Relaxed structures: amorphous La55Hf45 oxynitride with 31% N

A learned potential made each cell by melting and quenching, and DFT then relaxed it at 0 K.

A cell of the glass, with its volume free (Hf18La23N19O42), relaxed in r2SCAN+rVV10:
102
Lattice="11.6509 0 0 0 11.6509 0 0 0 11.6509" pbc="T T T"
Hf 9.567 2.767 0.039
Hf 6.507 1.063 0.332
La 8.338 9.554 0.392
O 10.934 9.708 0.516
O 11.446 3.173 0.629
O 5.366 5.568 0.67
O 1.773 6.589 0.896
O 7.372 7.565 1.245
La 3.758 10.644 1.182
N 6.425 10.817 1.193
O 8.533 1.425 1.329
O 8.937 4.353 1.293
O 4.193 8.171 1.408
N 5.724 2.366 1.66
La 3.777 3.951 1.674
O 10.628 7.214 1.744
O 3.157 1.477 2.31
La 11.227 4.88 2.393
Hf 5.567 6.885 2.416
Hf 2.504 7.418 2.509
O 2.021 9.435 2.46
O 11.148 0.108 2.615
La 11.464 9.48 2.797
La 7.548 3.455 2.95
O 1.614 3.893 2.865
Hf 9.323 0.71 3.099
La 8.688 7.199 3.148
N 3.849 6.049 3.179
O 8.806 10.206 3.167
O 6.989 5.653 3.343
Hf 6.488 10.417 3.293
Hf 4.855 1.446 3.444
La 1.18 1.595 3.438
O 10.07 2.571 3.466
N 4.587 11.036 3.473
O 7.043 0.923 3.738
N 6.104 8.399 3.748
O 1.12 6.798 3.868
O 4.462 3.45 4.001
O 10.151 5.523 4.496
La 2.417 4.84 4.863
O 11.02 9.556 5.093
O 9.472 0.47 5.169
O 2.002 0.2 5.425
O 7.712 3.345 5.396
N 8.574 8.006 5.384
Hf 9.012 10.003 5.386
O 4.595 1.356 5.596
N 1.156 2.793 5.597
N 6.907 10.334 5.589
Hf 6.5 8.304 5.732
La 3.891 10.484 5.658
La 10.359 2.717 5.842
La 11.621 7.356 5.832
La 5.495 3.954 6.06
La 7.094 0.988 6.228
La 8.54 5.733 6.239
O 6.186 6.233 6.314
O 1.699 9.214 6.507
Hf 2.613 1.828 6.693
O 1.758 6.071 6.884
La 0.344 10.957 6.921
O 4.887 8.506 7.164
N 3.546 3.578 7.437
O 9.439 10.33 7.356
N 9.659 4.16 7.517
O 8.946 1.504 7.86
O 6.426 2.55 7.853
N 10.351 6.989 7.888
O 4.418 11.288 7.887
O 7.467 8.093 7.967
La 2.629 8.18 8.231
N 1.813 0.904 8.385
Hf 5.97 6.643 8.372
Hf 2.401 4.924 8.5
O 4.032 6.209 8.737
Hf 9.341 8.558 8.666
Hf 8.219 3.305 8.794
O 0.673 3.917 8.793
Hf 10.74 5.145 8.819
N 6.886 4.963 8.977
La 5.89 9.833 9.113
Hf 9.431 11.623 9.087
N 11.102 10.025 9.272
La 5.046 3.045 9.611
Hf 3.282 11.536 9.575
O 1.409 6.583 9.661
N 8.045 10.491 9.903
N 3.447 9.521 10.099
N 9.541 4.307 10.229
O 5.971 7.594 10.167
O 3.018 4.062 10.419
La 1.167 2.459 10.527
O 9.243 7.726 10.533
N 10.521 0.98 10.608
O 7.622 2.328 10.589
N 4.818 0.818 10.667
Hf 0.057 11.03 10.917
La 3.817 6.961 11.079
O 1.886 0.161 11.247
La 11.566 7.545 11.247
La 7.675 5.876 11.257

A cell of the glass, with its volume free (Hf18La22N18O42), relaxed in r2SCAN+rVV10:
100
Lattice="11.6188 0 0 0 11.6188 0 0 0 11.6188" pbc="T T T"
O 8.421 2.525 0.106
O 8.842 5.29 0.19
O 4.915 8.494 0.204
O 4.424 2.785 0.298
O 6.063 5.386 0.299
Hf 1.121 9.224 0.284
O 11.418 4.031 0.63
O 9.58 8.192 0.605
La 3.788 0.643 1.02
Hf 9.604 10.086 0.967
La 1.254 5.959 1.262
O 7.484 9.623 1.444
La 7.62 7.014 1.519
Hf 1.025 2.715 1.629
N 2.307 8.161 1.63
La 9.311 3.745 1.835
La 4.705 4.459 1.879
O 11.547 9.762 1.989
La 6.925 0.154 2.277
Hf 4.233 8.463 2.347
O 2.311 3.997 2.389
O 1.932 1.096 2.557
O 4.771 10.484 2.621
O 9.264 11.31 2.583
N 5.398 6.811 2.668
O 11.286 6.521 2.907
N 11.155 2.531 3.103
O 5.296 2.621 3.265
O 8.355 5.353 3.306
La 11.448 0.124 3.471
O 8.313 7.984 3.808
La 1.074 8.384 3.756
Hf 9.803 6.564 4.226
La 2.911 2.443 4.442
N 3.561 8.393 4.416
N 6.797 0.084 4.522
La 6.524 6.78 4.771
O 1.169 10.416 4.772
Hf 11.002 3.065 5.094
O 10.729 8.197 5.105
La 4.745 10.625 5.15
La 6.701 2.469 5.221
La 8.317 10.139 5.308
N 10.666 5.135 5.54
N 9.018 2.741 5.747
O 2.966 0.6 5.876
N 1.356 3.378 5.871
O 6.441 9.047 5.949
N 11.504 1.009 6.157
O 4.509 2.809 6.191
O 8.723 6.741 6.35
Hf 3.468 7.871 6.335
O 6.925 4.604 6.37
O 5.088 6.802 6.633
Hf 1.283 11.004 6.642
O 2.19 6.426 6.695
Hf 8.929 4.666 6.941
Hf 0.613 5.062 6.97
Hf 10.463 7.816 7.09
O 2.975 9.664 7.087
Hf 9.622 1.517 7.336
O 11.534 9.606 7.359
La 4.479 4.732 7.539
N 8.617 11.38 7.51
O 5.19 0.079 7.62
Hf 3.897 1.485 7.66
N 10.793 3.516 7.711
Hf 0.88 2.314 7.752
La 6.839 7.73 8.164
N 11.351 6.48 8.263
N 2.146 0.58 8.521
O 9.164 8.36 8.511
N 1.959 3.973 8.603
O 8.29 2.363 8.713
O 8.674 5.084 8.932
N 4.699 2.757 9.092
O 4.048 7.687 9.111
La 10.095 10.437 9.127
La 6.92 0.477 9.168
N 11.084 1.187 9.157
O 5.809 5.689 9.197
O 6.194 9.72 9.208
La 1.815 6.878 9.4
La 3.746 10.021 9.397
O 1.619 9.145 9.867
La 10.26 3.232 10.098
Hf 1.063 0.465 10.323
La 6.98 3.935 10.318
La 9.727 6.802 10.346
Hf 3.123 3.428 10.374
O 7.144 7.632 10.648
Hf 4.937 6.657 10.768
O 8.446 10.645 10.87
N 3.245 5.444 11.076
Hf 6.624 9.554 11.205
N 1.714 2.072 11.328
O 0.398 7.335 11.279
O 11.243 10.736 11.273
O 5.592 11.352 11.314
O 2.402 10.864 11.492

A cell of the glass, with its volume free (Hf19La21N19O41), relaxed in r2SCAN+rVV10:
100
Lattice="11.4758 0 0 0 11.4758 0 0 0 11.4758" pbc="T T T"
O 2.927 1.295 0.052
O 6.308 5.128 0.102
La 2.008 10.659 0.079
O 0.069 2.949 0.292
Hf 11.295 7.969 0.321
Hf 7.375 3.441 0.402
N 2.91 4.154 0.414
O 4.347 10.242 0.414
O 7.498 0.433 0.464
La 8.318 9.707 0.484
La 10.148 1.015 0.714
O 3.409 6.961 0.996
La 5.07 1.059 1.053
Hf 10.926 4.617 1.333
Hf 1.829 2.454 1.421
N 8.85 4.809 1.487
N 0.742 6.33 1.529
O 9.575 7.877 1.492
O 1.13 8.987 1.622
La 4.665 4.822 2.002
N 0.822 0.68 2.097
O 6.381 2.975 2.088
O 9.553 10.779 2.236
La 5.155 8.79 2.309
N 9.373 2.147 2.546
O 7.32 9.306 2.61
O 3.436 2.268 2.705
Hf 1.997 7.438 2.681
N 0.7 3.611 2.829
O 5.279 11.236 3.027
O 6.287 6.484 3.241
La 11.411 10.22 3.317
La 7.672 0.271 3.381
La 8.016 4.048 3.636
La 8.539 7.538 3.559
O 3.046 9.231 3.565
O 3.435 6.447 3.722
Hf 11.009 2.156 3.779
La 3.252 0.146 4.021
O 4.834 4.278 4.437
La 2.43 3.754 4.508
O 1.007 7.96 4.481
N 9.837 9.091 4.796
O 7.338 2.193 4.894
O 10.093 6.323 4.918
O 1.432 1.578 5.01
N 9.918 3.454 5.001
Hf 5.308 6.208 5.044
N 10.059 0.592 5.285
O 5.045 8.287 5.294
Hf 2.887 8.146 5.511
O 1.069 5.114 5.681
O 7.31 10.71 5.688
O 6.854 5.301 5.967
Hf 10.971 7.817 6.036
O 4.263 0.847 6.078
Hf 8.92 2.097 6.139
Hf 9.22 10.419 6.101
La 5.384 2.907 6.336
Hf 10.667 4.872 6.355
O 3.713 6.355 6.398
N 2.85 9.833 6.632
La 5.341 10.213 6.888
O 3.063 3.47 6.988
La 2.057 0.859 7.194
N 1.312 7.44 7.294
Hf 2.229 5.317 7.43
O 7.325 2.191 7.536
N 9.781 6.585 7.503
O 9.695 3.388 7.551
N 10.226 9.353 7.551
La 7.728 4.638 8.139
N 0.377 4.866 8.198
O 5.458 4.359 8.536
Hf 8.576 8.213 8.512
Hf 2.267 8.82 8.494
O 1.631 2.056 9.027
Hf 11.298 6.65 9.034
N 4.244 8.586 9.032
N 7.271 9.799 8.976
O 1.284 10.57 9.07
O 7.368 6.678 9.175
O 5.077 0.076 9.261
O 2.896 5.508 9.418
Hf 10.788 10.211 9.368
O 9.897 0.478 9.5
La 7.361 0.955 9.479
La 11.052 3.121 9.475
La 3.659 3.017 9.804
La 5.102 6.389 9.767
N 9.76 8.25 10.108
Hf 5.424 9.729 10.144
N 1.226 7.907 10.219
O 8.602 3.101 10.319
O 5.868 2.469 10.835
N 10.9 5.677 10.867
Hf 2.076 5.931 11.352
La 8.353 6.461 11.421
O 11.006 10.145 11.404
O 6.345 8.327 11.464

A cell of the glass, with its volume free (Hf18La23N19O42), relaxed in r2SCAN+rVV10:
102
Lattice="11.8062 0 0 0 11.8062 0 0 0 11.8062" pbc="T T T"
N 11.293 0.172 0.09
La 0.675 4.684 0.168
Hf 10.261 2.025 0.306
O 7.543 7.201 0.329
O 0.747 7.338 0.368
N 9.994 9.377 0.401
La 7.644 4.885 0.584
O 3.12 5.059 0.585
La 3.189 7.518 0.823
O 2.475 0.836 0.875
N 8.273 11.388 1.11
O 5.439 1.592 1.323
N 0.2 2.684 1.428
O 8.744 2.886 1.368
La 7.327 9.165 1.607
Hf 0.716 0.713 1.857
La 10.711 7.384 1.918
O 5.093 8.592 1.965
Hf 10.018 10.709 2.124
La 4.253 3.586 2.157
O 6.243 4.595 2.328
O 9.154 5.619 2.29
O 0.279 10.185 2.282
La 7.45 1.231 2.609
O 0.233 5.445 2.555
La 3.982 11.673 2.583
O 10.547 0.796 2.746
O 9.389 8.972 3.114
O 6.2 10.88 3.233
La 10.515 3.654 3.263
N 3.154 6.946 3.321
N 1.744 0.253 3.62
O 2.697 4.254 3.803
Hf 4.569 8.244 3.831
Hf 1.483 6.092 3.973
O 8.769 11.241 4.035
O 4.426 1.75 4.114
La 7.593 5.54 4.102
O 8.805 2.172 4.23
N 3.298 9.83 4.212
Hf 1.222 10.182 4.178
N 0.1 7.85 4.489
La 1.99 2.281 4.83
O 5.835 6.905 4.81
Hf 10.3 0.839 4.866
N 11.551 2.406 5.038
Hf 10.136 8.751 5.09
O 11.184 10.752 5.139
Hf 7.119 10.876 5.054
O 9.184 4.446 5.342
N 8.663 7.323 5.454
O 5.674 9.346 5.514
O 6.871 0.895 5.737
N 6.269 3.702 5.843
La 4.171 5.392 5.773
O 1.726 5.603 5.923
Hf 5.075 1.957 6.099
Hf 8.176 2.822 6.079
Hf 3.727 9.9 6.238
O 1.715 10.138 6.361
O 3.431 7.814 6.481
Hf 6.992 7.928 6.492
O 3.445 3.084 6.6
O 4.411 11.758 6.624
O 9.482 1.139 6.733
N 7.919 9.922 6.75
La 1.048 7.633 7.096
O 10.78 8.843 7.098
La 9.673 5.837 7.27
La 0.197 11.329 7.636
N 5.833 6.667 7.695
N 8.522 3.793 7.928
La 1.475 4.021 7.935
O 0.024 5.761 8.135
O 5.881 1.908 8.169
O 0.55 1.735 8.345
Hf 9.128 9.375 8.288
La 6.242 11.379 8.253
La 6.318 4.293 8.355
O 3.435 5.379 8.434
N 8.373 7.531 8.397
O 4.731 9.443 8.41
Hf 4.058 7.339 8.502
La 9.957 2.224 8.85
O 2.29 8.511 8.998
O 10.56 10.539 9.38
O 1.714 11.189 9.51
N 7.768 10.09 9.822
Hf 3.346 10.154 9.888
La 6.798 7.853 10.08
O 2.232 3.705 10.219
O 4.698 11.652 10.155
Hf 3.921 4.927 10.545
N 4.431 6.954 10.527
O 8.739 1.231 10.617
La 1.48 1.484 10.603
N 10.964 3.276 10.724
N 5.661 3.905 10.8
La 6.123 1.547 10.982
Hf 9.194 10.981 11.033
La 0.36 9.588 11.288
O 2.842 9.657 11.711

A cell of the glass, with its volume free (Hf18La23N19O42), relaxed in r2SCAN+rVV10:
102
Lattice="11.651 0 0 0 11.651 0 0 0 11.651" pbc="T T T"
La 6.741 2.452 0.026
N 2.565 5.631 0.243
O 10.737 3.48 0.32
Hf 6.003 10.532 0.676
N 3.772 11.132 0.77
Hf 4.075 4.361 0.87
O 8.034 10.1 0.943
Hf 2.732 1.352 0.984
O 10.898 8.649 1.044
La 0.602 10.572 1.445
La 0.804 6.866 1.516
La 8.676 7.87 1.5
N 6.241 0.659 1.6
O 2.536 3.23 1.709
O 10.618 0.888 1.78
La 4.419 7.68 1.932
O 5.888 3.531 1.975
O 5.64 9.576 2.454
La 10.513 3.018 2.579
O 4.182 5.449 2.628
O 6.726 7.037 2.643
O 1.961 0.526 2.744
O 2.261 8.563 2.701
La 8.774 11.417 2.886
O 0.405 4.825 3.013
O 10.262 6.955 3.135
Hf 6.309 1.886 3.217
N 8.345 2.301 3.23
O 8.702 9.081 3.426
O 11.104 10.418 3.446
La 4.136 11.195 3.355
O 4.332 1.954 3.854
La 2.488 4.012 3.95
La 6.254 5.197 3.877
O 6.487 0.033 4.371
Hf 10.499 8.702 4.457
Hf 11.121 5.629 4.558
O 4.344 8.082 4.612
La 6.801 8.783 4.676
N 0.538 7.33 4.794
Hf 2.166 8.548 4.817
La 0.688 0.299 4.922
O 10.668 2.306 4.871
N 9.156 4.937 5.126
O 2.709 10.524 5.122
O 6.464 2.963 5.205
Hf 8.594 2.988 5.188
O 4.11 5.071 5.437
O 9.073 10.768 5.559
N 2.421 2.492 5.791
O 0.224 9.647 5.812
Hf 4.488 2.351 5.922
N 6.651 6.669 5.853
O 0.799 4.817 5.958
Hf 4.551 6.79 6.305
N 9.56 8.079 6.265
Hf 8.613 6.349 6.648
La 7.216 0.143 6.698
N 2.771 7.928 6.762
O 4.788 0.649 6.888
O 11.427 0.295 7.124
N 8.679 2.269 7.093
La 11.116 2.948 7.148
O 6.062 9.554 7.089
La 3.828 10.109 7.156
Hf 10.198 10.225 7.159
La 0.514 7.134 7.348
Hf 2.407 3.87 7.42
N 4.362 3.434 7.705
O 10.325 5.463 7.741
O 5.039 6.71 8.311
N 8.851 11.163 8.508
O 7.89 6.323 8.61
O 11.339 9.15 8.617
O 1.76 5.404 8.726
N 1.816 2.497 8.76
La 6.192 4.54 8.758
Hf 8.618 1.852 9.103
La 6.681 8.39 9.115
La 0.765 0.194 9.198
La 4.153 1.559 9.232
O 3.082 10.983 9.176
O 6.447 1.912 9.265
N 10.636 2.31 9.459
La 9.665 5.3 9.877
La 3.329 6.699 10.015
O 8.079 3.722 10.055
O 6.617 10.512 10.348
O 9.005 8.533 10.506
Hf 11.181 8.637 10.612
Hf 8.675 10.689 10.551
La 1.178 3.777 10.675
O 5.194 4.937 10.869
O 11.327 6.619 10.876
Hf 3.284 9.902 10.909
O 10.795 10.858 10.939
N 8.632 1.018 11.12
N 4.777 8.545 11.098
N 1.557 8.912 11.136
N 1.16 1.18 11.446
Hf 10.599 1.485 11.426
O 4.092 2.464 11.451

A cell of the glass, with its volume free (Hf18La22N18O42), relaxed in r2SCAN+rVV10:
100
Lattice="11.6072 0 0 0 11.6072 0 0 0 11.6072" pbc="T T T"
O 8.12 4.866 0.025
La 2.747 0.252 0.1
Hf 8.015 0.512 0.076
Hf 3.402 7.751 0.131
O 6.447 10.615 0.082
O 10.085 7.548 0.197
O 9.369 10.478 0.357
N 3.265 9.692 1.075
O 0.265 0.223 1.155
La 1.539 4.792 1.215
La 6.178 5.867 1.332
La 4.906 2.617 1.42
O 7.436 8.065 1.4
N 2.057 7.175 1.634
O 0.088 2.841 1.823
N 8.66 1.088 1.943
La 5.683 9.672 2.009
O 2.945 1.573 2.146
O 4.059 4.872 2.162
O 11.393 9.351 2.297
Hf 10.059 11.228 2.302
O 6.741 3.471 2.402
La 9.367 3.532 2.41
La 9.495 7.691 2.471
Hf 1.84 9.083 2.452
O 5.456 0.357 2.744
O 4.94 7.473 2.712
Hf 0.994 1.291 2.805
O 10.434 5.634 3.054
O 8.743 10.072 3.329
O 7.388 5.817 3.407
Hf 3.242 6.467 3.357
O 1.937 10.972 3.42
O 1.745 5.065 3.729
N 10.994 0.511 3.849
La 7.381 0.81 4.004
N 2.291 8.235 4.246
La 3.789 0.379 4.387
Hf 6.834 3.971 4.449
O 1.802 1.867 4.638
N 8.551 2.944 4.64
La 11.582 6.14 4.937
La 6.273 7.309 4.863
O 10.308 8.281 4.902
N 5.413 2.446 5.12
La 0.423 9.987 5.084
N 6.493 10.053 5.071
N 3.82 6.113 5.345
Hf 8.551 9.557 5.316
La 2.719 3.762 5.418
La 11.143 1.637 5.845
O 0.392 3.923 6.108
N 6.513 5.209 6.087
Hf 3.073 8.057 6.169
O 3.612 10.27 6.284
O 8.155 7.897 6.448
N 9.437 10.842 6.524
O 0.876 11.578 6.679
Hf 5.543 10.101 6.865
N 5.113 8.088 6.955
N 1.237 8.434 6.973
Hf 5.682 2.482 7.223
Hf 4.82 5.555 7.157
O 10.835 6.089 7.304
N 5.985 0.484 7.728
La 8.116 5.629 7.729
La 10.27 8.431 7.659
N 4.11 3.71 7.82
Hf 11.334 4.181 8.006
O 3.306 6.714 7.999
La 8.664 0.962 8.176
O 10.817 2.246 8.246
N 7.266 3.154 8.364
La 1.893 10.584 8.395
O 5.958 6.164 8.798
O 1.393 4.371 8.964
O 5.917 9.533 9.034
La 1.382 6.9 9.097
Hf 4.83 7.811 9.068
O 9.728 4.586 9.213
O 8.955 7.2 9.401
O 0.056 8.96 9.391
O 8.046 11.122 9.731
O 3.798 11.499 9.727
Hf 5.771 11.512 9.738
Hf 3.424 4.154 9.946
O 2.987 8.572 9.908
O 0.876 0.118 10.228
Hf 7.162 3.307 10.365
O 8.988 2.048 10.706
Hf 9.696 5.79 10.834
N 2.904 5.897 10.794
La 7.786 8.803 10.808
La 11.427 2.197 10.89
O 5.314 4.091 10.943
N 6.285 1.555 10.993
O 2.528 2.881 11.195
O 5.372 7.694 11.193
O 11.248 4.722 11.433
La 11.444 9.699 11.429
